Relaxed structures from a DFT study of these cases:
- HfCl4 adsorbed on a full inhibitor layer of (dimethylamino)trimethylsilane (bound by SiMe3(NMe2) + H* → SiC3H9* + C2H7N; 2.8 per nm²) on Cu2O(100) with 5.6 bridging OH per nm² (a model of copper's native oxide)
- the reaction HfCl4 → HfCl3* + Cl* at a full inhibitor layer of (dimethylamino)trimethylsilane (bound by SiMe3(NMe2) + H* → SiC3H9* + C2H7N; 2.8 per nm²) on Cu2O(100) with 5.6 bridging OH per nm² (a model of copper's native oxide)
- the reaction O-H* + HfCl4 → O-HfCl3* + HCl at a full inhibitor layer of (dimethylamino)trimethylsilane (bound by SiMe3(NMe2) + H* → SiC3H9* + C2H7N; 2.8 per nm²) on Cu2O(100) with 5.6 bridging OH per nm² (a model of copper's native oxide)
- the reaction O-[C3H9Si]* + HfCl4 → O-HfCl3* + [C3H9Si]Cl at a full inhibitor layer of (dimethylamino)trimethylsilane (bound by SiMe3(NMe2) + H* → SiC3H9* + C2H7N; 2.8 per nm²) on Cu2O(100) with 5.6 bridging OH per nm² (a model of copper's native oxide)
- HfCl4 adsorbed on a full inhibitor layer of (dimethylamino)trimethylsilane (bound by SiMe3(NMe2) + H* → SiC3H9* + C2H7N; 2.8 per nm²), less one molecule per cell, on Cu2O(100) with 5.6 bridging OH per nm² (a model of copper's native oxide)
- the reaction HfCl4 → HfCl3* + Cl* at a full inhibitor layer of (dimethylamino)trimethylsilane (bound by SiMe3(NMe2) + H* → SiC3H9* + C2H7N; 2.8 per nm²), less one molecule per cell, on Cu2O(100) with 5.6 bridging OH per nm² (a model of copper's native oxide)
- the reaction O-H* + HfCl4 → O-HfCl3* + HCl at a full inhibitor layer of (dimethylamino)trimethylsilane (bound by SiMe3(NMe2) + H* → SiC3H9* + C2H7N; 2.8 per nm²), less one molecule per cell, on Cu2O(100) with 5.6 bridging OH per nm² (a model of copper's native oxide)
- the reaction O-[C3H9Si]* + HfCl4 → O-HfCl3* + [C3H9Si]Cl at a full inhibitor layer of (dimethylamino)trimethylsilane (bound by SiMe3(NMe2) + H* → SiC3H9* + C2H7N; 2.8 per nm²), less one molecule per cell, on Cu2O(100) with 5.6 bridging OH per nm² (a model of copper's native oxide)

They can include metastable forms and reference structures, such as a clean host or a free molecule. Learned potentials proposed many of the starting structures, and made any amorphous part.

A slab (C9Cu64H40O40Si3), relaxed in r2SCAN+rVV10 with the first 56 atoms held:
156
Lattice="11.9648 0 0 0 11.9648 0 0 0 25" pbc="T T F"
H 2.984 0.804 6.008
H 8.967 0.816 6.012
H 5.975 3.802 6.002
H 11.955 3.81 6.005
H 2.991 6.791 6.003
H 8.97 6.787 6
H 5.982 9.79 6.003
H 11.963 9.783 6.015
O 5.976 2.989 6.521
O 11.957 2.994 6.521
O 2.989 5.976 6.522
O 8.971 5.975 6.521
O 5.98 8.975 6.521
O 11.962 8.967 6.53
O 2.984 11.954 6.526
O 8.966 11.963 6.525
Cu 1.565 0.014 7.71
Cu 4.402 0.014 7.711
Cu 7.549 0.019 7.712
Cu 10.384 0.017 7.71
Cu 1.411 3.013 7.706
Cu 4.558 3.011 7.706
Cu 7.394 3.013 7.707
Cu 10.54 3.014 7.707
Cu 1.57 6.001 7.707
Cu 4.406 5.999 7.708
Cu 7.552 5.999 7.706
Cu 10.388 6.001 7.708
Cu 1.416 8.988 7.714
Cu 4.563 8.997 7.707
Cu 7.397 8.995 7.708
Cu 10.542 8.988 7.713
O 5.975 0.001 8.656
O 2.984 2.989 8.651
O 8.967 2.991 8.653
O 5.98 5.982 8.652
O 11.962 5.983 8.652
O 2.992 8.972 8.655
O 8.968 8.971 8.656
O 11.957 11.963 8.655
Cu 2.983 1.487 9.713
Cu 5.978 1.505 9.71
Cu 8.969 1.488 9.714
Cu 11.959 1.503 9.708
Cu 2.985 4.491 9.708
Cu 5.98 4.481 9.716
Cu 8.97 4.493 9.71
Cu 11.96 4.482 9.714
Cu 2.989 7.469 9.715
Cu 5.978 7.486 9.708
Cu 8.969 7.469 9.718
Cu 11.961 7.485 9.71
Cu 2.986 10.476 9.71
Cu 5.977 10.463 9.717
Cu 8.969 10.476 9.71
Cu 11.958 10.46 9.715
O 0.053 2.992 10.786
O 5.959 2.99 10.785
O 3 5.978 10.79
O 8.932 5.978 10.796
O 0.07 8.969 10.791
O 5.956 8.969 10.791
O 2.977 11.963 10.791
O 8.899 11.962 10.784
Cu 1.451 0.017 11.82
Cu 10.418 0.004 11.814
Cu 7.471 2.976 11.82
Cu 10.496 2.989 11.815
Cu 10.447 5.973 11.847
Cu 7.478 8.951 11.823
Cu 10.515 8.961 11.819
Cu 1.534 3.009 11.879
Cu 4.506 2.98 11.896
Cu 1.507 5.977 11.865
Cu 4.46 5.987 11.905
Cu 7.434 5.982 11.879
Cu 1.55 8.967 11.889
Cu 4.508 8.987 11.922
Cu 4.437 11.933 11.906
Cu 7.414 11.937 11.876
O 11.912 0.029 12.879
O 8.982 2.975 12.854
O 11.956 5.976 12.906
O 9 8.947 12.852
O 3.026 3.002 12.968
O 5.944 5.983 12.981
O 3.026 9.006 13.003
O 5.927 11.89 12.972
Cu 9.013 1.381 13.783
Cu 8.974 4.568 13.777
Cu 9.007 7.387 13.82
Cu 6.274 10.285 13.824
Cu 11.879 10.401 13.817
Cu 9.026 10.515 13.816
Cu 2.616 10.596 13.843
Cu 2.662 1.459 13.883
Cu 6.2 1.492 13.886
Cu 11.847 1.598 13.853
Cu 6.152 4.375 13.857
Cu 11.872 4.418 13.877
Cu 2.942 4.574 13.905
Cu 2.912 7.414 13.914
Cu 11.909 7.539 13.87
Cu 6.14 7.528 13.957
O 2.229 0.051 14.989
O 6.346 2.937 15.008
O 9.045 5.962 14.999
O 11.833 8.985 15.006
O 9.052 11.941 15.002
O 11.832 3.005 15.065
O 2.895 5.987 15.096
O 6.421 8.934 15.107
H 9.911 11.938 15.446
H 2.042 5.951 15.549
H 8.24 5.978 15.533
H 11.003 3.022 15.562
H 2.828 0.019 15.746
H 4.955 11.524 15.902
H 3.806 10.172 15.962
H 9.118 3.835 16.369
H 9.005 2.057 16.463
C 4.636 10.657 16.489
Si 6.755 3.07 16.603
H 6.505 5.543 16.61
Si 5.989 9.378 16.642
Si 11.843 8.996 16.658
H 11.855 11.469 16.703
H 9.692 7.79 16.835
H 2.127 7.903 16.75
C 8.609 2.998 16.857
H 7.908 10.902 16.9
H 11.032 6.672 16.996
H 4.624 7.336 17.003
H 5.011 4.76 17.063
H 10.234 10.841 17.118
C 6.096 4.708 17.187
C 11.308 10.688 17.244
H 6.386 0.726 17.306
C 10.685 7.672 17.273
C 1.597 8.675 17.313
H 2.202 9.582 17.268
H 4.892 1.666 17.43
C 7.477 10.095 17.499
H 4.281 11.002 17.464
C 5.973 1.697 17.583
C 5.294 7.95 17.61
H 8.249 9.337 17.648
H 8.846 3.04 17.925
H 6.074 7.305 18.012
H 6.327 4.891 18.239
H 11.526 10.817 18.308
H 10.59 7.708 18.362
H 1.559 8.357 18.359
H 4.714 8.335 18.454
H 7.21 10.497 18.48
H 6.158 1.841 18.651

A slab (C9Cl4Cu64H40HfO40Si3), relaxed in r2SCAN+rVV10 with the first 56 atoms held:
161
Lattice="11.9648 0 0 0 11.9648 0 0 0 27.5" pbc="T T F"
H 2.984 0.804 6.008
H 8.967 0.816 6.012
H 5.975 3.802 6.002
H 11.955 3.81 6.005
H 2.991 6.791 6.003
H 8.97 6.787 6
H 5.982 9.79 6.003
H 11.963 9.783 6.015
O 5.976 2.989 6.521
O 11.957 2.994 6.521
O 2.989 5.976 6.522
O 8.971 5.975 6.521
O 5.98 8.975 6.521
O 11.962 8.967 6.53
O 2.984 11.954 6.526
O 8.966 11.963 6.525
Cu 1.565 0.014 7.71
Cu 4.402 0.014 7.711
Cu 7.549 0.019 7.711
Cu 10.384 0.017 7.71
Cu 1.411 3.013 7.706
Cu 4.558 3.011 7.706
Cu 7.394 3.013 7.707
Cu 10.54 3.014 7.707
Cu 1.57 6.001 7.706
Cu 4.406 5.999 7.708
Cu 7.552 5.999 7.706
Cu 10.388 6.001 7.708
Cu 1.416 8.988 7.714
Cu 4.563 8.997 7.706
Cu 7.397 8.995 7.708
Cu 10.542 8.988 7.713
O 5.975 0.001 8.656
O 2.984 2.989 8.651
O 8.967 2.991 8.653
O 5.98 5.982 8.652
O 11.962 5.983 8.652
O 2.992 8.972 8.655
O 8.968 8.971 8.656
O 11.957 11.963 8.655
Cu 2.983 1.487 9.713
Cu 5.978 1.505 9.71
Cu 8.969 1.488 9.714
Cu 11.959 1.503 9.708
Cu 2.985 4.491 9.708
Cu 5.98 4.481 9.716
Cu 8.97 4.493 9.71
Cu 11.96 4.482 9.714
Cu 2.989 7.469 9.715
Cu 5.978 7.486 9.708
Cu 8.969 7.469 9.718
Cu 11.961 7.485 9.71
Cu 2.986 10.476 9.71
Cu 5.977 10.463 9.717
Cu 8.969 10.476 9.71
Cu 11.958 10.46 9.715
O 2.95 0.003 10.798
O 0.02 2.983 10.784
O 5.998 2.988 10.784
O 3.015 5.983 10.79
O 8.991 5.977 10.793
O 0.111 8.966 10.786
O 5.92 8.972 10.798
O 8.859 11.963 10.784
Cu 1.527 3.014 11.84
Cu 7.498 3.001 11.843
Cu 7.457 8.923 11.816
Cu 10.548 8.901 11.803
Cu 10.377 11.898 11.818
Cu 1.425 11.963 11.832
Cu 4.52 3.012 11.863
Cu 10.496 2.97 11.86
Cu 1.542 5.88 11.885
Cu 10.494 5.884 11.86
Cu 4.512 6.021 11.861
Cu 7.496 6.005 11.872
Cu 1.564 9.008 11.921
Cu 7.355 11.931 11.863
Cu 4.482 9.083 11.952
Cu 4.372 11.961 11.966
O 9.014 8.871 12.802
O 8.993 3.013 12.905
O 3.022 3.057 12.904
O 0.032 5.738 12.919
O 5.998 6.054 12.942
O 11.877 11.847 12.877
O 5.887 11.878 12.994
O 3.005 9.227 13.056
Cu 2.888 1.394 13.719
Cu 11.796 1.528 13.729
Cu 11.945 7.41 13.694
Cu 8.934 1.388 13.764
Cu 6.133 4.435 13.826
Cu 3.274 4.64 13.838
Cu 8.97 4.6 13.846
Cu 9.041 7.351 13.837
Cu 6.292 10.26 13.827
Cu 8.949 10.437 13.76
Cu 6.1 1.511 13.882
Cu 0.01 4.189 13.928
Cu 3.209 7.621 13.911
Cu 11.869 10.287 13.882
Cu 2.494 10.834 13.873
Cu 6.159 7.576 13.974
O 3.572 6.134 14.914
O 11.933 8.784 14.935
O 8.802 11.891 14.878
O 6.298 2.981 14.966
O 0.091 2.767 15.083
O 9.074 5.984 15.085
O 2.346 0.31 15.237
O 6.496 8.947 15.161
H 9.566 11.899 15.484
H 8.27 6.026 15.618
H 3.056 6.038 15.723
H 3.824 10.157 15.73
H 3.078 0.042 15.83
H 1.044 6.033 15.846
H 4.975 11.529 15.812
H 11.287 5.918 16.211
Hf 1.147 1.687 16.336
Cl 2.88 3.408 16.333
H 9.104 3.85 16.34
H 9.017 2.072 16.444
H 6.379 5.558 16.448
C 4.578 10.659 16.351
C 0.258 6.399 16.513
Si 0.057 8.263 16.512
Si 6.724 3.098 16.563
Cl 11.329 0.039 16.663
Si 5.943 9.412 16.656
C 8.588 3.007 16.814
H 9.593 8.256 16.777
H 2.455 8.699 16.843
H 4.577 7.364 16.984
H 7.868 10.92 17.055
H 6.379 0.753 17.215
C 6.177 4.767 17.18
C 1.537 9.027 17.34
H 1.505 10.118 17.328
H 4.11 10.991 17.284
H 5.101 4.791 17.36
C 10.424 8.618 17.39
H 4.892 1.691 17.473
C 5.98 1.713 17.544
H 10.678 3.324 17.477
H 0.502 6.054 17.523
C 5.222 7.987 17.607
H 10.274 9.679 17.582
C 7.302 10.197 17.646
H 8.741 3.051 17.899
H 6 7.349 18.025
H 8 9.449 18.023
H 6.683 5.031 18.112
Cl 11.756 3.182 18.193
H 10.388 8.091 18.349
Cl 2.199 0.844 18.382
H 4.625 8.372 18.439
H 1.601 8.711 18.386
H 6.875 10.717 18.508
H 6.239 1.824 18.602

A slab (C9Cl3Cu64H39HfO40Si3), relaxed in r2SCAN+rVV10 with the first 56 atoms held:
159
Lattice="11.9648 0 0 0 11.9648 0 0 0 27.5" pbc="T T F"
H 2.984 0.804 6.008
H 8.967 0.816 6.012
H 5.975 3.802 6.002
H 11.955 3.81 6.005
H 2.991 6.791 6.003
H 8.97 6.787 6
H 5.982 9.79 6.003
H 11.963 9.783 6.015
O 5.976 2.989 6.521
O 11.957 2.994 6.521
O 2.989 5.976 6.522
O 8.971 5.975 6.521
O 5.98 8.975 6.521
O 11.962 8.967 6.53
O 2.984 11.954 6.526
O 8.966 11.963 6.525
Cu 1.565 0.014 7.71
Cu 4.402 0.014 7.711
Cu 7.549 0.019 7.711
Cu 10.384 0.017 7.71
Cu 1.411 3.013 7.706
Cu 4.558 3.011 7.706
Cu 7.394 3.013 7.707
Cu 10.54 3.014 7.707
Cu 1.57 6.001 7.706
Cu 4.406 5.999 7.708
Cu 7.552 5.999 7.706
Cu 10.388 6.001 7.708
Cu 1.416 8.988 7.714
Cu 4.563 8.997 7.706
Cu 7.397 8.995 7.708
Cu 10.542 8.988 7.713
O 5.975 0.001 8.656
O 2.984 2.989 8.651
O 8.967 2.991 8.653
O 5.98 5.982 8.652
O 11.962 5.983 8.652
O 2.992 8.972 8.655
O 8.968 8.971 8.656
O 11.957 11.963 8.655
Cu 2.983 1.487 9.713
Cu 5.978 1.505 9.71
Cu 8.969 1.488 9.714
Cu 11.959 1.503 9.708
Cu 2.985 4.491 9.708
Cu 5.98 4.481 9.716
Cu 8.97 4.493 9.71
Cu 11.96 4.482 9.714
Cu 2.989 7.469 9.715
Cu 5.978 7.486 9.708
Cu 8.969 7.469 9.718
Cu 11.961 7.485 9.71
Cu 2.986 10.476 9.71
Cu 5.977 10.463 9.717
Cu 8.969 10.476 9.71
Cu 11.958 10.46 9.715
O 2.946 0 10.799
O 0.028 2.984 10.776
O 6.007 2.988 10.786
O 3.073 5.983 10.783
O 8.936 5.978 10.787
O 0.125 8.966 10.79
O 5.879 8.972 10.799
O 8.878 11.963 10.786
Cu 1.537 3.015 11.825
Cu 7.509 2.98 11.843
Cu 10.494 2.966 11.833
Cu 1.571 5.921 11.83
Cu 10.469 5.918 11.801
Cu 7.423 8.943 11.803
Cu 10.545 8.914 11.788
Cu 10.396 11.864 11.823
Cu 4.529 3.001 11.863
Cu 4.545 6.001 11.888
Cu 7.466 5.996 11.897
Cu 1.438 11.9 11.858
Cu 7.37 11.949 11.863
Cu 4.371 0.011 11.963
Cu 1.564 8.987 11.954
Cu 4.463 9.069 11.985
O 0.034 5.808 12.815
O 8.991 8.903 12.766
O 3.026 3.027 12.897
O 9.011 2.991 12.901
O 11.887 11.775 12.901
O 5.999 6.012 13.01
O 5.892 11.924 12.986
O 2.999 9.181 13.114
Cu 11.818 1.524 13.623
Cu 2.767 1.356 13.679
Cu 11.929 7.429 13.682
Cu 8.999 1.37 13.779
Cu 0.002 4.254 13.802
Cu 3.277 4.593 13.843
Cu 9.028 4.596 13.816
Cu 9.049 7.393 13.808
Cu 6.264 10.312 13.831
Cu 8.971 10.439 13.769
Cu 6.22 1.513 13.913
Cu 6.212 4.4 13.892
Cu 3.22 7.557 13.945
Cu 11.873 10.227 13.939
Cu 6.151 7.57 13.988
Cu 2.51 10.764 13.982
O 8.9 11.878 14.912
O 0.082 2.83 14.957
O 6.481 2.953 15.016
O 9.176 6.009 15.018
O 3.559 6.052 14.954
O 11.913 8.719 15.001
O 6.454 8.982 15.133
O 2.339 0.28 15.25
H 9.678 11.864 15.497
H 8.431 6.008 15.633
H 1.054 5.919 15.718
H 3.17 0.205 15.752
H 3.027 5.969 15.754
H 3.856 10.278 15.912
H 5.073 11.593 15.969
H 9.448 3.715 16.096
Hf 1.029 1.816 16.247
H 11.334 5.795 16.218
H 9.272 1.994 16.443
Cl 3.174 2.945 16.376
H 6.635 5.537 16.487
C 0.329 6.258 16.466
Si 0.153 8.124 16.538
C 4.673 10.718 16.496
Si 7.04 3.078 16.579
Cl 11.589 11.819 16.583
C 8.901 2.988 16.704
H 2.58 8.531 16.703
Si 5.996 9.401 16.673
H 4.651 7.326 16.932
H 9.736 8.084 17.022
H 8.021 10.784 17.023
H 6.723 0.73 17.23
C 6.45 4.732 17.209
C 1.702 8.853 17.271
H 1.671 9.943 17.26
H 5.371 4.725 17.377
H 0.643 5.86 17.436
H 4.279 11.033 17.466
H 5.282 1.679 17.649
C 6.371 1.689 17.615
C 5.276 7.945 17.579
C 10.606 8.478 17.554
C 7.437 10.082 17.622
H 9.192 3.167 17.745
H 10.448 9.541 17.729
H 6.06 7.308 17.988
H 8.102 9.285 17.952
H 6.939 5.003 18.148
Cl 0.382 2.724 18.322
H 1.842 8.526 18.306
H 4.662 8.29 18.415
H 10.662 7.975 18.524
H 7.085 10.608 18.514
H 6.744 1.781 18.64

A slab (C9Cu64H40O40Si3), relaxed in r2SCAN+rVV10 with the first 56 atoms held:
156
Lattice="11.9648 0 0 0 11.9648 0 0 0 25" pbc="T T F"
H 2.984 0.804 6.008
H 8.967 0.816 6.012
H 5.975 3.802 6.002
H 11.955 3.81 6.005
H 2.991 6.791 6.003
H 8.97 6.787 6
H 5.982 9.79 6.003
H 11.963 9.783 6.015
O 5.976 2.989 6.521
O 11.957 2.994 6.521
O 2.989 5.976 6.522
O 8.971 5.975 6.521
O 5.98 8.975 6.521
O 11.962 8.967 6.53
O 2.984 11.954 6.526
O 8.966 11.963 6.525
Cu 1.565 0.014 7.71
Cu 4.402 0.014 7.711
Cu 7.549 0.019 7.712
Cu 10.384 0.017 7.71
Cu 1.411 3.013 7.706
Cu 4.558 3.011 7.706
Cu 7.394 3.013 7.707
Cu 10.54 3.014 7.707
Cu 1.57 6.001 7.707
Cu 4.406 5.999 7.708
Cu 7.552 5.999 7.706
Cu 10.388 6.001 7.708
Cu 1.416 8.988 7.714
Cu 4.563 8.997 7.707
Cu 7.397 8.995 7.708
Cu 10.542 8.988 7.713
O 5.975 0.001 8.656
O 2.984 2.989 8.651
O 8.967 2.991 8.653
O 5.98 5.982 8.652
O 11.962 5.983 8.652
O 2.992 8.972 8.655
O 8.968 8.971 8.656
O 11.957 11.963 8.655
Cu 2.983 1.487 9.713
Cu 5.978 1.505 9.71
Cu 8.969 1.488 9.714
Cu 11.959 1.503 9.708
Cu 2.985 4.491 9.708
Cu 5.98 4.481 9.716
Cu 8.97 4.493 9.71
Cu 11.96 4.482 9.714
Cu 2.989 7.469 9.715
Cu 5.978 7.486 9.708
Cu 8.969 7.469 9.718
Cu 11.961 7.485 9.71
Cu 2.986 10.476 9.71
Cu 5.977 10.463 9.717
Cu 8.969 10.476 9.71
Cu 11.958 10.46 9.715
O 5.977 2.991 10.783
O 11.943 2.99 10.791
O 2.969 5.977 10.788
O 8.953 5.977 10.792
O 0.025 8.97 10.794
O 6.015 8.971 10.794
O 2.994 11.962 10.79
O 8.949 11.963 10.789
Cu 4.483 2.998 11.844
Cu 1.498 0.016 11.857
Cu 10.446 0.012 11.855
Cu 1.48 2.986 11.851
Cu 7.458 2.993 11.865
Cu 10.452 2.989 11.869
Cu 1.475 5.961 11.861
Cu 4.453 6.036 11.87
Cu 7.465 6.019 11.872
Cu 10.439 5.957 11.872
Cu 1.529 8.971 11.853
Cu 4.535 8.972 11.884
Cu 7.513 8.966 11.868
Cu 10.499 8.967 11.867
Cu 4.478 11.925 11.876
Cu 7.472 11.945 11.885
O 11.954 0.042 12.906
O 2.988 2.992 12.905
O 8.949 2.989 12.93
O 11.94 5.934 12.933
O 5.955 6.085 12.921
O 3.024 8.969 12.928
O 9.011 8.96 12.94
O 5.972 11.896 12.947
Cu 5.945 4.447 13.749
Cu 2.895 7.376 13.842
Cu 0.02 7.53 13.844
Cu 0.036 10.423 13.834
Cu 2.925 10.562 13.842
Cu 2.953 1.428 13.863
Cu 8.986 1.421 13.882
Cu 5.952 1.521 13.86
Cu 11.954 1.594 13.888
Cu 0 4.377 13.908
Cu 2.91 4.551 13.869
Cu 8.966 4.555 13.885
Cu 9.022 7.376 13.882
Cu 6.194 10.316 13.867
Cu 9.042 10.551 13.87
Cu 6.16 7.586 13.956
O 5.895 3.016 14.91
O 2.831 0.01 15.038
O 0.116 8.981 14.973
O 9.046 0.005 15.071
O 11.932 2.977 15.12
O 2.864 5.967 15.053
O 8.995 5.961 15.086
O 6.389 8.974 15.137
H 9.897 0.05 15.527
H 2.018 5.983 15.519
H 3.59 0.006 15.633
H 0.792 2.946 15.62
H 9.831 5.92 15.57
H 3.417 9.311 16.037
H 5.594 11.726 16.237
H 6.732 5.614 16.327
H 4.955 5.555 16.358
Si 5.933 3.293 16.544
H 9.465 8.144 16.545
H 3.913 7.731 16.646
Si 11.804 9 16.604
H 9.476 9.9 16.606
Si 5.833 9.27 16.669
H 3.519 2.909 16.821
H 8.369 3.148 16.8
C 5.866 5.135 16.795
C 4.031 8.808 16.795
H 0.146 6.553 16.852
H 7.169 11.315 16.869
H 0.136 11.437 16.923
H 7.647 1.55 16.978
C 9.982 9.004 16.98
C 6.103 11.093 16.973
H 1.674 10.61 17.076
C 7.522 2.604 17.231
H 1.67 7.413 17.159
H 4.4 1.437 17.252
C 4.415 2.525 17.321
C 0.59 7.442 17.317
C 0.614 10.536 17.321
H 7.314 7.459 17.519
H 3.626 9.06 17.779
H 5.879 5.39 17.859
C 6.791 8.31 17.954
H 5.785 11.403 17.972
H 9.828 8.965 18.062
H 7.575 2.706 18.318
H 4.342 2.787 18.38
H 0.409 7.364 18.393
H 7.532 8.944 18.44
H 0.506 10.559 18.409
H 6.117 7.926 18.724

A slab (C9Cl4Cu64H40HfO40Si3), relaxed in r2SCAN+rVV10 with the first 56 atoms held:
161
Lattice="11.9648 0 0 0 11.9648 0 0 0 27.5" pbc="T T F"
H 2.984 0.804 6.008
H 8.967 0.816 6.012
H 5.975 3.802 6.002
H 11.955 3.81 6.005
H 2.991 6.791 6.003
H 8.97 6.787 6
H 5.982 9.79 6.003
H 11.963 9.783 6.015
O 5.976 2.989 6.521
O 11.957 2.994 6.521
O 2.989 5.976 6.522
O 8.971 5.975 6.521
O 5.98 8.975 6.521
O 11.962 8.967 6.53
O 2.984 11.954 6.526
O 8.966 11.963 6.525
Cu 1.565 0.014 7.71
Cu 4.402 0.014 7.711
Cu 7.549 0.019 7.711
Cu 10.384 0.017 7.71
Cu 1.411 3.013 7.706
Cu 4.558 3.011 7.706
Cu 7.394 3.013 7.707
Cu 10.54 3.014 7.707
Cu 1.57 6.001 7.706
Cu 4.406 5.999 7.708
Cu 7.552 5.999 7.706
Cu 10.388 6.001 7.708
Cu 1.416 8.988 7.714
Cu 4.563 8.997 7.706
Cu 7.397 8.995 7.708
Cu 10.542 8.988 7.713
O 5.975 0.001 8.656
O 2.984 2.989 8.651
O 8.967 2.991 8.653
O 5.98 5.982 8.652
O 11.962 5.983 8.652
O 2.992 8.972 8.655
O 8.968 8.971 8.656
O 11.957 11.963 8.655
Cu 2.983 1.487 9.713
Cu 5.978 1.505 9.71
Cu 8.969 1.488 9.714
Cu 11.959 1.503 9.708
Cu 2.985 4.491 9.708
Cu 5.98 4.481 9.716
Cu 8.97 4.493 9.71
Cu 11.96 4.482 9.714
Cu 2.989 7.469 9.715
Cu 5.978 7.486 9.708
Cu 8.969 7.469 9.718
Cu 11.961 7.485 9.71
Cu 2.986 10.476 9.71
Cu 5.977 10.463 9.717
Cu 8.969 10.476 9.71
Cu 11.958 10.46 9.715
O 0.027 2.99 10.787
O 6.049 2.993 10.783
O 2.957 5.976 10.794
O 8.949 5.977 10.793
O 0.016 8.972 10.784
O 5.976 8.971 10.786
O 2.947 11.961 10.791
O 8.947 11.961 10.788
Cu 4.563 2.998 11.847
Cu 7.477 8.942 11.843
Cu 10.489 8.953 11.845
Cu 1.45 0.015 11.871
Cu 7.44 0.007 11.856
Cu 10.418 0.03 11.895
Cu 1.521 2.988 11.856
Cu 7.548 2.992 11.851
Cu 10.553 2.991 11.921
Cu 1.443 5.991 11.858
Cu 4.454 5.987 11.869
Cu 7.482 5.978 11.912
Cu 10.42 5.961 11.894
Cu 4.5 8.942 11.878
Cu 1.491 8.953 11.875
Cu 4.448 11.96 11.857
O 5.938 0.014 12.93
O 3.053 2.98 12.877
O 9.034 2.998 12.927
O 5.951 5.999 12.94
O 2.995 8.908 12.925
O 8.987 8.86 12.882
O 11.922 0.088 12.954
O 11.917 5.96 12.955
Cu 3.002 1.383 13.787
Cu 8.829 1.382 13.798
Cu 0.205 4.318 13.799
Cu 6.101 4.398 13.841
Cu 2.944 4.559 13.806
Cu 8.91 4.659 13.78
Cu 9.028 7.253 13.822
Cu 6.062 10.357 13.811
Cu 11.942 10.399 13.787
Cu 2.927 10.508 13.816
Cu 8.866 10.453 13.779
Cu 6.056 1.565 13.925
Cu 0.149 1.655 13.916
Cu 2.843 7.35 13.88
Cu 6.047 7.539 13.938
Cu 11.921 7.539 13.921
O 8.613 11.876 14.912
O 2.824 5.92 15.032
O 11.919 9.01 15.025
O 2.863 11.942 14.977
O 6.182 3.008 15.06
O 6.169 8.984 15.06
O 0.439 3.019 15.236
H 1.396 2.979 15.414
H 1.98 5.817 15.521
Cl 9.134 5.933 15.518
H 3.622 11.927 15.574
H 9.257 11.927 15.629
H 3.326 2.943 15.834
H 3.2 9.461 16.12
H 4.873 5.667 16.163
H 9.069 9.583 16.173
H 5.544 11.774 16.172
H 11.444 11.902 16.166
Cl 9.589 2.548 16.266
O 0.47 5.446 16.408
Si 5.623 3.339 16.598
H 6.597 5.605 16.61
H 3.668 7.831 16.615
Si 5.659 9.29 16.612
Si 11.549 9.442 16.585
H 1.109 11.416 16.592
C 3.866 2.727 16.765
C 5.61 5.184 16.811
H 0.339 6.298 16.845
C 3.849 8.894 16.797
C 0.055 11.232 16.816
C 5.959 11.107 16.939
H 7.032 11.31 16.948
H 3.772 1.66 16.977
Hf 11.399 3.886 17.047
C 9.738 9.22 16.96
H 9.501 8.169 17.128
H 7.284 7.568 17.387
H 1.436 7.943 17.361
H 3.361 3.261 17.572
H 7.029 1.573 17.652
H 5.352 5.432 17.845
C 0.527 8.364 17.795
H 3.531 9.114 17.821
H 11.83 11.55 17.845
C 6.677 2.568 17.923
C 6.616 8.285 17.864
H 9.491 9.759 17.881
H 5.549 11.407 17.907
H 7.549 3.183 18.149
H 11.865 7.564 18.203
Cl 0.763 2.572 18.431
H 5.937 7.724 18.508
H 7.227 8.927 18.5
Cl 10.227 5.087 18.705
H 0.847 8.958 18.656
H 6.083 2.476 18.837
